Relaxed point defects in Ga3SiCN3 (Pm)

Each is one defect in a periodic cell, named by the atoms that it adds and removes. Nearby atoms may have rearranged, and its site needn't be the most stable one. Unless it was free, the lattice is the bulk crystal's, which may come from another functional.

V in place of one Ga atom (C8Ga23N24Si8V, charge -3, atomic moments summing to 3.6 μB), loosely relaxed in r2SCAN:
64
Lattice="-5.1097 6.2905 -5.4564 -5.1097 -6.2905 -5.4564 -5.173 6.2905 5.4568" pbc="T T T"
Si -10.264 1.581 -8.154
N -8.503 -1.603 -8.148
N -8.541 1.622 -8.064
Ga -7.671 0.042 -7.396
C -10.869 3.165 -7.365
Ga -7.687 3.135 -7.296
Ga -12.844 3.187 -7.239
N -13.59 6.079 -5.596
Ga -10.224 -0.009 -5.481
N -8.273 -0.005 -5.467
Ga -10.233 3.155 -5.475
N -8.284 3.162 -5.43
N -8.3 6.289 -5.428
Ga -7.681 -1.567 -4.532
Ga -7.684 1.572 -4.538
Ga -7.705 4.722 -4.491
Ga -12.806 4.809 -4.466
N -5.746 -4.718 -4.389
N -5.718 -1.573 -4.411
N -10.844 1.571 -4.434
N -5.711 1.577 -4.407
N -10.814 4.695 -4.404
N -5.743 4.713 -4.396
N -8.505 -1.58 -2.775
N -8.512 1.578 -2.766
Si -5.149 -1.571 -2.725
N -3.369 -1.567 -2.721
Si -10.287 1.572 -2.738
Si -5.149 1.573 -2.718
N -3.364 1.573 -2.723
Si -10.267 4.713 -2.714
N -8.49 4.714 -2.716
Si -5.161 4.712 -2.713
Si -10.256 7.872 -2.718
N -8.472 7.871 -2.656
C -5.724 -0.002 -1.928
C -10.879 3.137 -1.921
C -5.733 3.138 -1.91
C -10.842 6.287 -1.899
C -5.754 6.283 -1.909
C -10.861 9.446 -1.897
Ga -7.719 0.023 -1.822
Ga -2.603 -0.002 -1.819
Ga -7.716 3.098 -1.756
Ga -2.582 3.146 -1.819
Ga -7.729 6.276 -1.785
Ga -5.189 0.032 0.012
Ga -0.05 -0.005 -0.031
Ga -10.26 3.127 -0.005
Ga -5.137 3.135 0
N -3.166 3.147 0.019
N -8.366 3.223 0.013
Ga -10.269 6.288 0.001
Ga -10.257 9.455 0.007
N -8.319 6.307 0.064
N -8.308 9.447 0.074
V -7.674 1.359 0.881
Ga -2.608 1.575 0.982
Ga -7.717 4.699 0.952
N -5.741 4.723 1.041
Ga -7.707 7.876 0.959
N -5.56 1.605 1.062
Si -5.173 4.721 2.725
C -5.802 6.297 3.508
